Relaxed structures from a DFT study of the reaction Cl* + H* → HCl(g) (recombinative desorption) at facing atoms of two dimer rows (Ge-Cl and Ge-H) on otherwise clean Si(001)-2×1

They can include metastable forms and reference structures, such as a clean host or a free molecule. Learned potentials proposed many of the starting structures, and made any amorphous part.

A slab (ClGe2H33Si110), relaxed in r2SCAN+rVV10 with the first 64 atoms held:
146
Lattice="15.3748 0 0 0 15.3748 0 0 0 22.5" pbc="T T F"
H 1.922 0.789 6
H 5.766 0.789 6
H 9.609 0.789 6
H 13.453 0.789 6
H 1.922 3.055 6
H 5.766 3.055 6
H 9.609 3.055 6
H 13.453 3.055 6
H 1.922 4.633 6
H 5.766 4.633 6
H 9.609 4.633 6
H 13.453 4.633 6
H 1.922 6.899 6
H 5.766 6.899 6
H 9.609 6.899 6
H 13.453 6.899 6
H 1.922 8.476 6
H 5.766 8.476 6
H 9.609 8.476 6
H 13.453 8.476 6
H 1.922 10.742 6
H 5.766 10.742 6
H 9.609 10.742 6
H 13.453 10.742 6
H 1.922 12.32 6
H 5.766 12.32 6
H 9.609 12.32 6
H 13.453 12.32 6
H 1.922 14.586 6
H 5.766 14.586 6
H 9.609 14.586 6
H 13.453 14.586 6
Si 1.922 1.922 6.968
Si 5.766 1.922 6.968
Si 9.609 1.922 6.968
Si 13.453 1.922 6.968
Si 1.922 5.766 6.968
Si 5.766 5.766 6.968
Si 9.609 5.766 6.968
Si 13.453 5.766 6.968
Si 1.922 9.609 6.968
Si 5.766 9.609 6.968
Si 9.609 9.609 6.968
Si 13.453 9.609 6.968
Si 1.922 13.453 6.968
Si 5.766 13.453 6.968
Si 9.609 13.453 6.968
Si 13.453 13.453 6.968
Si 0 1.922 8.327
Si 3.844 1.922 8.327
Si 7.687 1.922 8.327
Si 11.531 1.922 8.327
Si 0 5.766 8.327
Si 3.844 5.766 8.327
Si 7.687 5.766 8.327
Si 11.531 5.766 8.327
Si 0 9.609 8.327
Si 3.844 9.609 8.327
Si 7.687 9.609 8.327
Si 11.531 9.609 8.327
Si 0 13.453 8.327
Si 3.844 13.453 8.327
Si 7.687 13.453 8.327
Si 11.531 13.453 8.327
Si 3.914 0 9.679
Si 7.675 0 9.678
Si 11.592 0 9.68
Si 15.356 0 9.691
Si 3.863 3.847 9.691
Si 7.641 3.842 9.68
Si 11.54 3.84 9.681
Si 15.308 3.845 9.688
Si 3.915 7.687 9.68
Si 7.681 7.687 9.683
Si 11.583 7.687 9.681
Si 15.341 7.687 9.683
Si 3.863 11.528 9.691
Si 7.641 11.533 9.68
Si 11.54 11.535 9.682
Si 15.308 11.53 9.688
Si 1.962 0 10.936
Si 9.638 0 10.936
Si 1.946 7.688 10.92
Si 1.887 3.847 10.956
Si 9.587 3.852 10.957
Si 9.639 7.687 10.955
Si 1.888 11.529 10.956
Si 9.587 11.522 10.958
Si 5.8 0 11.134
Si 13.475 0 11.146
Si 5.752 3.836 11.127
Si 13.414 3.836 11.137
Si 5.801 7.687 11.136
Si 13.466 7.688 11.142
Si 5.751 11.538 11.127
Si 13.413 11.539 11.136
Si 1.928 1.919 12.28
Si 9.61 1.917 12.262
Si 1.922 5.793 12.273
Si 9.6 5.767 12.282
Si 1.923 9.583 12.273
Si 9.6 9.607 12.283
Si 1.928 13.456 12.28
Si 9.611 13.458 12.262
Si 5.788 1.919 12.541
Si 5.833 5.753 12.526
Si 13.394 5.755 12.538
Si 5.833 9.621 12.526
Si 13.394 9.62 12.537
Si 5.787 13.456 12.541
Si 13.428 1.92 12.556
Si 13.428 13.455 12.556
Si 3.799 5.769 13.741
Si 3.799 9.609 13.742
Si 3.767 1.793 13.805
Si 11.402 1.818 13.814
Si 0.093 2.01 13.799
Si 7.803 2.028 13.804
Si 0.051 5.635 13.775
Si 7.83 5.679 13.801
Si 11.397 5.902 13.836
Si 11.398 9.472 13.836
Si 0.051 9.737 13.774
Si 7.829 9.693 13.802
Si 7.803 13.346 13.804
Si 0.093 13.363 13.799
Si 3.766 13.584 13.805
Si 11.402 13.557 13.813
Si 1.007 -0.001 14.548
Si 8.672 -0.001 14.538
Si 2.852 3.794 14.529
Si 10.515 3.861 14.525
Si 10.516 11.514 14.525
Si 2.851 11.583 14.53
Si 0.755 7.686 14.564
Ge 3.144 7.689 15.014
Ge 8.464 7.686 14.972
Si 0.628 3.836 15.237
Si 8.298 3.848 15.242
Si 0.628 11.537 15.237
Si 8.297 11.525 15.24
Si 3.238 0.001 15.282
Si 10.893 0 15.272
Si 10.943 7.687 15.364
H 3.507 7.688 16.498
Cl 7.366 7.685 16.889

A slab (ClGe2H33Si110), relaxed in r2SCAN+rVV10 with the first 64 atoms held:
146
Lattice="15.3748 0 0 0 15.3748 0 0 0 25" pbc="T T F"
H 1.922 0.789 6
H 5.766 0.789 6
H 9.609 0.789 6
H 13.453 0.789 6
H 1.922 3.055 6
H 5.766 3.055 6
H 9.609 3.055 6
H 13.453 3.055 6
H 1.922 4.633 6
H 5.766 4.633 6
H 9.609 4.633 6
H 13.453 4.633 6
H 1.922 6.899 6
H 5.766 6.899 6
H 9.609 6.899 6
H 13.453 6.899 6
H 1.922 8.476 6
H 5.766 8.476 6
H 9.609 8.476 6
H 13.453 8.476 6
H 1.922 10.742 6
H 5.766 10.742 6
H 9.609 10.742 6
H 13.453 10.742 6
H 1.922 12.32 6
H 5.766 12.32 6
H 9.609 12.32 6
H 13.453 12.32 6
H 1.922 14.586 6
H 5.766 14.586 6
H 9.609 14.586 6
H 13.453 14.586 6
Si 1.922 1.922 6.968
Si 5.766 1.922 6.968
Si 9.609 1.922 6.968
Si 13.453 1.922 6.968
Si 1.922 5.766 6.968
Si 5.766 5.766 6.968
Si 9.609 5.766 6.968
Si 13.453 5.766 6.968
Si 1.922 9.609 6.968
Si 5.766 9.609 6.968
Si 9.609 9.609 6.968
Si 13.453 9.609 6.968
Si 1.922 13.453 6.968
Si 5.766 13.453 6.968
Si 9.609 13.453 6.968
Si 13.453 13.453 6.968
Si 0 1.922 8.327
Si 3.844 1.922 8.327
Si 7.687 1.922 8.327
Si 11.531 1.922 8.327
Si 0 5.766 8.327
Si 3.844 5.766 8.327
Si 7.687 5.766 8.327
Si 11.531 5.766 8.327
Si 0 9.609 8.327
Si 3.844 9.609 8.327
Si 7.687 9.609 8.327
Si 11.531 9.609 8.327
Si 0 13.453 8.327
Si 3.844 13.453 8.327
Si 7.687 13.453 8.327
Si 11.531 13.453 8.327
Si 3.914 0 9.679
Si 7.675 0 9.679
Si 11.591 0 9.679
Si 15.355 0 9.69
Si 3.864 3.847 9.691
Si 7.642 3.842 9.681
Si 11.539 3.84 9.681
Si 15.308 3.845 9.688
Si 3.915 7.687 9.68
Si 7.682 7.687 9.684
Si 11.582 7.687 9.681
Si 15.342 7.687 9.683
Si 3.864 11.528 9.691
Si 7.641 11.533 9.681
Si 11.539 11.535 9.681
Si 15.308 11.53 9.688
Si 1.961 0 10.936
Si 9.638 0 10.936
Si 1.946 7.688 10.919
Si 1.888 3.847 10.956
Si 9.588 3.853 10.958
Si 9.639 7.688 10.956
Si 1.888 11.528 10.955
Si 9.588 11.521 10.959
Si 5.799 0 11.136
Si 13.474 0 11.143
Si 5.752 3.836 11.128
Si 13.414 3.836 11.135
Si 5.801 7.687 11.137
Si 13.465 7.688 11.14
Si 5.752 11.538 11.128
Si 13.413 11.539 11.135
Si 1.928 1.919 12.279
Si 9.611 1.917 12.263
Si 1.923 5.793 12.273
Si 9.603 5.768 12.284
Si 1.923 9.582 12.273
Si 9.603 9.607 12.285
Si 1.928 13.455 12.279
Si 9.611 13.458 12.262
Si 5.786 1.919 12.543
Si 5.833 5.753 12.528
Si 13.394 5.756 12.536
Si 5.832 9.621 12.528
Si 13.394 9.62 12.535
Si 5.786 13.455 12.543
Si 13.428 1.919 12.553
Si 13.428 13.456 12.554
Si 3.798 5.767 13.742
Si 3.797 9.609 13.742
Si 3.764 1.794 13.805
Si 11.404 1.82 13.814
Si 0.092 2.009 13.795
Si 7.804 2.027 13.804
Si 0.051 5.637 13.772
Si 7.832 5.681 13.802
Si 11.402 5.902 13.838
Si 11.402 9.473 13.838
Si 0.05 9.736 13.772
Si 7.831 9.692 13.802
Si 7.804 13.347 13.804
Si 0.092 13.363 13.795
Si 3.764 13.582 13.805
Si 11.404 13.556 13.813
Si 1.006 -0.001 14.546
Si 8.673 -0.001 14.539
Si 2.846 3.794 14.532
Si 10.519 3.862 14.526
Si 10.518 11.514 14.526
Si 2.846 11.583 14.532
Si 0.756 7.687 14.565
Ge 3.146 7.688 15.014
Ge 8.469 7.687 14.973
Si 0.62 3.836 15.234
Si 8.301 3.849 15.239
Si 0.619 11.537 15.234
Si 8.301 11.525 15.239
Si 3.237 0.001 15.28
Si 10.894 0 15.269
Si 10.948 7.688 15.367
H 3.513 7.688 16.497
Cl 7.371 7.686 16.891

A slab (Ge2H32Si110), relaxed in r2SCAN+rVV10 with the first 64 atoms held:
144
Lattice="15.3748 0 0 0 15.3748 0 0 0 25" pbc="T T F"
H 1.922 0.789 6
H 5.766 0.789 6
H 9.609 0.789 6
H 13.453 0.789 6
H 1.922 3.055 6
H 5.766 3.055 6
H 9.609 3.055 6
H 13.453 3.055 6
H 1.922 4.633 6
H 5.766 4.633 6
H 9.609 4.633 6
H 13.453 4.633 6
H 1.922 6.899 6
H 5.766 6.899 6
H 9.609 6.899 6
H 13.453 6.899 6
H 1.922 8.476 6
H 5.766 8.476 6
H 9.609 8.476 6
H 13.453 8.476 6
H 1.922 10.742 6
H 5.766 10.742 6
H 9.609 10.742 6
H 13.453 10.742 6
H 1.922 12.32 6
H 5.766 12.32 6
H 9.609 12.32 6
H 13.453 12.32 6
H 1.922 14.586 6
H 5.766 14.586 6
H 9.609 14.586 6
H 13.453 14.586 6
Si 1.922 1.922 6.968
Si 5.766 1.922 6.968
Si 9.609 1.922 6.968
Si 13.453 1.922 6.968
Si 1.922 5.766 6.968
Si 5.766 5.766 6.968
Si 9.609 5.766 6.968
Si 13.453 5.766 6.968
Si 1.922 9.609 6.968
Si 5.766 9.609 6.968
Si 9.609 9.609 6.968
Si 13.453 9.609 6.968
Si 1.922 13.453 6.968
Si 5.766 13.453 6.968
Si 9.609 13.453 6.968
Si 13.453 13.453 6.968
Si 0 1.922 8.327
Si 3.844 1.922 8.327
Si 7.687 1.922 8.327
Si 11.531 1.922 8.327
Si 0 5.766 8.327
Si 3.844 5.766 8.327
Si 7.687 5.766 8.327
Si 11.531 5.766 8.327
Si 0 9.609 8.327
Si 3.844 9.609 8.327
Si 7.687 9.609 8.327
Si 11.531 9.609 8.327
Si 0 13.453 8.327
Si 3.844 13.453 8.327
Si 7.687 13.453 8.327
Si 11.531 13.453 8.327
Si 3.909 0 9.68
Si 7.672 0 9.684
Si 11.597 0 9.681
Si 15.359 0 9.685
Si 3.856 3.845 9.687
Si 7.624 3.844 9.681
Si 11.546 3.843 9.684
Si 15.313 3.845 9.684
Si 3.911 7.687 9.682
Si 7.671 7.687 9.686
Si 11.593 7.687 9.682
Si 15.358 7.687 9.684
Si 3.856 11.53 9.687
Si 7.624 11.531 9.681
Si 11.546 11.531 9.684
Si 15.313 11.53 9.683
Si 1.955 0.002 10.938
Si 9.642 -0.001 10.938
Si 9.578 3.843 10.943
Si 1.954 7.689 10.937
Si 9.639 7.686 10.943
Si 9.578 11.529 10.942
Si 1.889 3.854 10.951
Si 1.889 11.524 10.951
Si 5.794 0 11.139
Si 13.483 0 11.141
Si 5.737 3.84 11.136
Si 13.424 3.841 11.137
Si 5.796 7.687 11.145
Si 13.479 7.687 11.138
Si 5.737 11.534 11.136
Si 13.424 11.533 11.138
Si 1.924 1.923 12.268
Si 9.61 1.919 12.266
Si 1.927 5.781 12.28
Si 9.611 5.765 12.272
Si 1.927 9.597 12.28
Si 9.611 9.607 12.272
Si 1.923 13.455 12.269
Si 9.61 13.453 12.265
Si 5.765 1.92 12.547
Si 13.453 1.921 12.548
Si 5.763 5.757 12.546
Si 13.447 5.763 12.542
Si 5.763 9.617 12.545
Si 13.448 9.612 12.541
Si 5.764 13.454 12.548
Si 13.453 13.453 12.549
Si 3.74 1.811 13.805
Si 11.426 1.816 13.801
Si 0.106 2.026 13.801
Si 7.792 2.022 13.799
Si 7.79 5.624 13.791
Si 0.093 5.666 13.8
Si 3.747 5.868 13.81
Si 11.43 5.879 13.807
Si 3.747 9.507 13.811
Si 11.43 9.498 13.807
Si 0.094 9.704 13.8
Si 7.789 9.75 13.791
Si 0.105 13.344 13.803
Si 7.793 13.353 13.797
Si 3.739 13.565 13.804
Si 11.425 13.561 13.801
Si 8.682 0 14.532
Si 2.856 3.843 14.522
Si 10.541 3.847 14.532
Si 2.856 11.532 14.522
Si 10.539 11.53 14.529
Si 0.991 15.372 14.539
Si 0.962 7.684 14.561
Ge 8.657 7.687 14.614
Si 3.215 0 15.265
Si 10.905 0.001 15.261
Si 0.633 3.847 15.251
Si 8.317 3.83 15.257
Si 10.968 7.689 15.297
Si 0.633 11.523 15.252
Si 8.316 11.545 15.257
Ge 3.26 7.687 15.407

A slab (Ge2H32Si110), relaxed in r2SCAN+rVV10 with the first 64 atoms held:
144
Lattice="15.3748 0 0 0 15.3748 0 0 0 25" pbc="T T F"
H 1.922 0.789 6
H 5.766 0.789 6
H 9.609 0.789 6
H 13.453 0.789 6
H 1.922 3.055 6
H 5.766 3.055 6
H 9.609 3.055 6
H 13.453 3.055 6
H 1.922 4.633 6
H 5.766 4.633 6
H 9.609 4.633 6
H 13.453 4.633 6
H 1.922 6.899 6
H 5.766 6.899 6
H 9.609 6.899 6
H 13.453 6.899 6
H 1.922 8.476 6
H 5.766 8.476 6
H 9.609 8.476 6
H 13.453 8.476 6
H 1.922 10.742 6
H 5.766 10.742 6
H 9.609 10.742 6
H 13.453 10.742 6
H 1.922 12.32 6
H 5.766 12.32 6
H 9.609 12.32 6
H 13.453 12.32 6
H 1.922 14.586 6
H 5.766 14.586 6
H 9.609 14.586 6
H 13.453 14.586 6
Si 1.922 1.922 6.968
Si 5.766 1.922 6.968
Si 9.609 1.922 6.968
Si 13.453 1.922 6.968
Si 1.922 5.766 6.968
Si 5.766 5.766 6.968
Si 9.609 5.766 6.968
Si 13.453 5.766 6.968
Si 1.922 9.609 6.968
Si 5.766 9.609 6.968
Si 9.609 9.609 6.968
Si 13.453 9.609 6.968
Si 1.922 13.453 6.968
Si 5.766 13.453 6.968
Si 9.609 13.453 6.968
Si 13.453 13.453 6.968
Si 0 1.922 8.327
Si 3.844 1.922 8.327
Si 7.687 1.922 8.327
Si 11.531 1.922 8.327
Si 0 5.766 8.327
Si 3.844 5.766 8.327
Si 7.687 5.766 8.327
Si 11.531 5.766 8.327
Si 0 9.609 8.327
Si 3.844 9.609 8.327
Si 7.687 9.609 8.327
Si 11.531 9.609 8.327
Si 0 13.453 8.327
Si 3.844 13.453 8.327
Si 7.687 13.453 8.327
Si 11.531 13.453 8.327
Si 3.86 0 9.684
Si 7.622 0 9.68
Si 11.547 0 9.684
Si 15.31 0 9.681
Si 3.906 3.844 9.682
Si 7.675 3.845 9.687
Si 11.593 3.844 9.684
Si 15.359 3.843 9.685
Si 3.861 7.687 9.685
Si 7.62 7.687 9.682
Si 11.548 7.687 9.685
Si 15.313 7.688 9.681
Si 3.907 11.531 9.681
Si 7.675 11.53 9.687
Si 11.592 11.53 9.684
Si 15.359 11.532 9.684
Si 1.89 0 10.937
Si 9.576 0 10.936
Si 1.953 3.845 10.944
Si 1.893 7.688 10.942
Si 9.577 7.687 10.937
Si 1.953 11.531 10.942
Si 9.642 3.852 10.952
Si 9.642 11.523 10.953
Si 5.737 0 11.139
Si 13.424 0 11.141
Si 5.794 3.84 11.136
Si 13.482 3.841 11.138
Si 5.735 7.688 11.145
Si 13.427 7.687 11.138
Si 5.794 11.535 11.136
Si 13.482 11.534 11.138
Si 1.921 1.92 12.265
Si 9.608 1.919 12.267
Si 1.92 5.768 12.272
Si 9.603 5.779 12.28
Si 1.92 9.608 12.271
Si 9.604 9.595 12.28
Si 1.92 13.455 12.266
Si 9.609 13.455 12.269
Si 5.768 1.921 12.548
Si 13.453 1.92 12.55
Si 5.769 5.758 12.545
Si 13.459 5.763 12.542
Si 5.769 9.617 12.545
Si 13.46 9.612 12.542
Si 5.767 13.455 12.547
Si 13.454 13.454 12.549
Si 0.107 1.814 13.802
Si 7.793 1.808 13.803
Si 3.739 2.021 13.797
Si 11.424 2.027 13.801
Si 3.742 5.627 13.791
Si 11.438 5.67 13.8
Si 0.102 5.879 13.808
Si 7.784 5.868 13.812
Si 0.103 9.496 13.808
Si 7.783 9.505 13.81
Si 11.438 9.705 13.8
Si 3.741 9.75 13.789
Si 11.425 13.35 13.803
Si 3.739 13.353 13.797
Si 0.107 13.559 13.803
Si 7.792 13.567 13.804
Si 2.851 0 14.532
Si 10.537 0.001 14.545
Si 0.991 3.845 14.528
Si 8.675 3.842 14.521
Si 0.993 11.528 14.532
Si 8.673 11.532 14.518
Ge 2.875 7.688 14.618
Si 10.567 7.687 14.562
Si 10.897 3.849 15.247
Si 10.895 11.526 15.246
Si 0.629 -0.001 15.262
Si 8.311 0 15.27
Si 3.214 3.83 15.252
Si 0.563 7.687 15.3
Si 3.217 11.545 15.255
Ge 8.269 7.687 15.41

A slab (ClGe2H35Si110), relaxed in r2SCAN+rVV10 with the first 64 atoms held:
148
Lattice="15.3748 0 0 0 15.3748 0 0 0 25" pbc="T T F"
H 1.922 0.789 6
H 5.766 0.789 6
H 9.609 0.789 6
H 13.453 0.789 6
H 1.922 3.055 6
H 5.766 3.055 6
H 9.609 3.055 6
H 13.453 3.055 6
H 1.922 4.633 6
H 5.766 4.633 6
H 9.609 4.633 6
H 13.453 4.633 6
H 1.922 6.899 6
H 5.766 6.899 6
H 9.609 6.899 6
H 13.453 6.899 6
H 1.922 8.476 6
H 5.766 8.476 6
H 9.609 8.476 6
H 13.453 8.476 6
H 1.922 10.742 6
H 5.766 10.742 6
H 9.609 10.742 6
H 13.453 10.742 6
H 1.922 12.32 6
H 5.766 12.32 6
H 9.609 12.32 6
H 13.453 12.32 6
H 1.922 14.586 6
H 5.766 14.586 6
H 9.609 14.586 6
H 13.453 14.586 6
Si 1.922 1.922 6.968
Si 5.766 1.922 6.968
Si 9.609 1.922 6.968
Si 13.453 1.922 6.968
Si 1.922 5.766 6.968
Si 5.766 5.766 6.968
Si 9.609 5.766 6.968
Si 13.453 5.766 6.968
Si 1.922 9.609 6.968
Si 5.766 9.609 6.968
Si 9.609 9.609 6.968
Si 13.453 9.609 6.968
Si 1.922 13.453 6.968
Si 5.766 13.453 6.968
Si 9.609 13.453 6.968
Si 13.453 13.453 6.968
Si 0 1.922 8.327
Si 3.844 1.922 8.327
Si 7.687 1.922 8.327
Si 11.531 1.922 8.327
Si 0 5.766 8.327
Si 3.844 5.766 8.327
Si 7.687 5.766 8.327
Si 11.531 5.766 8.327
Si 0 9.609 8.327
Si 3.844 9.609 8.327
Si 7.687 9.609 8.327
Si 11.531 9.609 8.327
Si 0 13.453 8.327
Si 3.844 13.453 8.327
Si 7.687 13.453 8.327
Si 11.531 13.453 8.327
Si 3.909 0 9.682
Si 7.672 0 9.687
Si 11.596 0 9.681
Si 15.36 0 9.689
Si 3.859 3.841 9.685
Si 7.635 3.843 9.685
Si 11.55 3.841 9.685
Si 15.322 3.842 9.685
Si 3.9 7.687 9.68
Si 7.66 7.687 9.68
Si 11.585 7.687 9.68
Si 15.347 7.687 9.68
Si 3.859 11.534 9.685
Si 7.635 11.532 9.685
Si 11.55 11.533 9.685
Si 15.322 11.533 9.684
Si 1.957 0.001 10.943
Si 9.644 -0.001 10.94
Si 1.94 7.688 10.93
Si 9.626 7.687 10.932
Si 1.898 3.848 10.957
Si 9.589 3.846 10.955
Si 1.898 11.528 10.957
Si 9.59 11.526 10.955
Si 5.793 0 11.145
Si 13.479 0.001 11.144
Si 5.74 3.834 11.131
Si 13.431 3.836 11.133
Si 5.783 7.688 11.14
Si 13.468 7.687 11.138
Si 5.74 11.542 11.131
Si 13.431 11.539 11.133
Si 1.922 1.919 12.279
Si 9.61 1.916 12.276
Si 1.891 5.778 12.262
Si 9.58 5.776 12.266
Si 1.891 9.597 12.262
Si 9.58 9.597 12.266
Si 1.922 13.457 12.278
Si 9.609 13.456 12.274
Si 5.774 5.751 12.531
Si 13.47 5.754 12.534
Si 5.774 9.625 12.531
Si 13.47 9.621 12.534
Si 5.761 1.92 12.555
Si 13.446 1.92 12.555
Si 5.761 13.455 12.556
Si 13.446 13.455 12.554
Si 3.737 1.799 13.821
Si 11.421 1.804 13.82
Si 0.099 2.019 13.809
Si 7.79 2.02 13.808
Si 0.116 5.708 13.796
Si 7.794 5.653 13.783
Si 3.735 5.786 13.752
Si 11.432 5.798 13.761
Si 3.735 9.591 13.753
Si 11.433 9.578 13.761
Si 0.116 9.664 13.796
Si 7.794 9.725 13.784
Si 0.099 13.354 13.808
Si 7.791 13.355 13.807
Si 3.736 13.577 13.821
Si 11.421 13.574 13.818
Si 0.993 -0.001 14.549
Si 8.68 0.001 14.544
Si 2.807 3.801 14.538
Si 10.488 3.81 14.54
Si 2.806 11.576 14.54
Si 10.489 11.566 14.539
Ge 8.333 7.689 14.939
Si 0.613 7.687 14.981
Si 10.786 7.689 15.014
Ge 3.054 7.688 15.053
Si 0.594 3.858 15.229
Si 0.592 11.516 15.228
Si 3.218 0.001 15.288
Si 10.904 0.001 15.287
Si 8.277 3.844 15.251
Si 8.28 11.532 15.253
H 0.093 7.686 16.38
H 11.316 7.688 16.404
H 3.654 7.688 16.461
Cl 7.535 7.687 16.977

A slab (ClGe2H33Si110), relaxed in r2SCAN+rVV10 with the first 64 atoms held:
146
Lattice="15.3748 0 0 0 15.3748 0 0 0 25" pbc="T T F"
H 1.922 0.789 6
H 5.766 0.789 6
H 9.609 0.789 6
H 13.453 0.789 6
H 1.922 3.055 6
H 5.766 3.055 6
H 9.609 3.055 6
H 13.453 3.055 6
H 1.922 4.633 6
H 5.766 4.633 6
H 9.609 4.633 6
H 13.453 4.633 6
H 1.922 6.899 6
H 5.766 6.899 6
H 9.609 6.899 6
H 13.453 6.899 6
H 1.922 8.476 6
H 5.766 8.476 6
H 9.609 8.476 6
H 13.453 8.476 6
H 1.922 10.742 6
H 5.766 10.742 6
H 9.609 10.742 6
H 13.453 10.742 6
H 1.922 12.32 6
H 5.766 12.32 6
H 9.609 12.32 6
H 13.453 12.32 6
H 1.922 14.586 6
H 5.766 14.586 6
H 9.609 14.586 6
H 13.453 14.586 6
Si 1.922 1.922 6.968
Si 5.766 1.922 6.968
Si 9.609 1.922 6.968
Si 13.453 1.922 6.968
Si 1.922 5.766 6.968
Si 5.766 5.766 6.968
Si 9.609 5.766 6.968
Si 13.453 5.766 6.968
Si 1.922 9.609 6.968
Si 5.766 9.609 6.968
Si 9.609 9.609 6.968
Si 13.453 9.609 6.968
Si 1.922 13.453 6.968
Si 5.766 13.453 6.968
Si 9.609 13.453 6.968
Si 13.453 13.453 6.968
Si 0 1.922 8.327
Si 3.844 1.922 8.327
Si 7.687 1.922 8.327
Si 11.531 1.922 8.327
Si 0 5.766 8.327
Si 3.844 5.766 8.327
Si 7.687 5.766 8.327
Si 11.531 5.766 8.327
Si 0 9.609 8.327
Si 3.844 9.609 8.327
Si 7.687 9.609 8.327
Si 11.531 9.609 8.327
Si 0 13.453 8.327
Si 3.844 13.453 8.327
Si 7.687 13.453 8.327
Si 11.531 13.453 8.327
Si 3.908 0 9.68
Si 7.671 0 9.687
Si 11.595 0 9.681
Si 15.359 0 9.687
Si 3.857 3.841 9.684
Si 7.635 3.843 9.684
Si 11.549 3.842 9.685
Si 15.325 3.842 9.685
Si 3.897 7.687 9.683
Si 7.662 7.688 9.683
Si 11.585 7.687 9.681
Si 15.35 7.687 9.68
Si 3.857 11.534 9.684
Si 7.634 11.532 9.683
Si 11.549 11.533 9.685
Si 15.325 11.533 9.686
Si 1.956 0 10.94
Si 9.642 0.001 10.94
Si 1.938 7.687 10.94
Si 9.628 7.688 10.94
Si 1.9 3.846 10.961
Si 9.588 3.847 10.955
Si 1.899 11.528 10.962
Si 9.588 11.528 10.955
Si 5.791 0 11.142
Si 13.479 0 11.142
Si 5.738 3.831 11.126
Si 13.431 3.833 11.131
Si 5.782 7.688 11.14
Si 13.47 7.688 11.135
Si 5.738 11.544 11.126
Si 13.431 11.542 11.131
Si 1.923 1.915 12.276
Si 9.606 1.917 12.274
Si 1.894 5.778 12.273
Si 9.576 5.776 12.274
Si 1.895 9.596 12.273
Si 9.575 9.599 12.274
Si 1.923 13.46 12.276
Si 9.606 13.458 12.273
Si 5.772 5.745 12.527
Si 13.472 5.754 12.527
Si 5.772 9.63 12.526
Si 13.471 9.621 12.527
Si 5.758 1.919 12.552
Si 13.448 1.918 12.553
Si 5.758 13.456 12.552
Si 13.447 13.456 12.554
Si 3.736 1.793 13.82
Si 11.421 1.803 13.814
Si 0.101 2.014 13.806
Si 7.785 2.019 13.804
Si 7.785 5.645 13.783
Si 0.106 5.693 13.798
Si 3.743 5.778 13.757
Si 11.443 5.796 13.763
Si 3.743 9.597 13.757
Si 11.442 9.579 13.763
Si 0.106 9.681 13.798
Si 7.784 9.73 13.783
Si 0.101 13.36 13.805
Si 7.786 13.355 13.804
Si 3.736 13.582 13.82
Si 11.419 13.572 13.813
Si 8.671 0 14.545
Si 2.81 3.795 14.534
Si 10.491 3.811 14.536
Si 2.809 11.58 14.534
Si 10.49 11.564 14.537
Si 0.998 -0.001 14.55
Si 0.632 7.687 14.913
Ge 8.306 7.687 14.929
Ge 3.06 7.688 15.048
Si 10.763 7.688 14.965
Si 0.597 3.847 15.23
Si 8.278 3.84 15.25
Si 0.596 11.527 15.23
Si 3.222 0 15.295
Si 10.896 0 15.277
Si 8.277 11.535 15.251
H 3.64 7.688 16.464
Cl 7.499 7.687 16.964
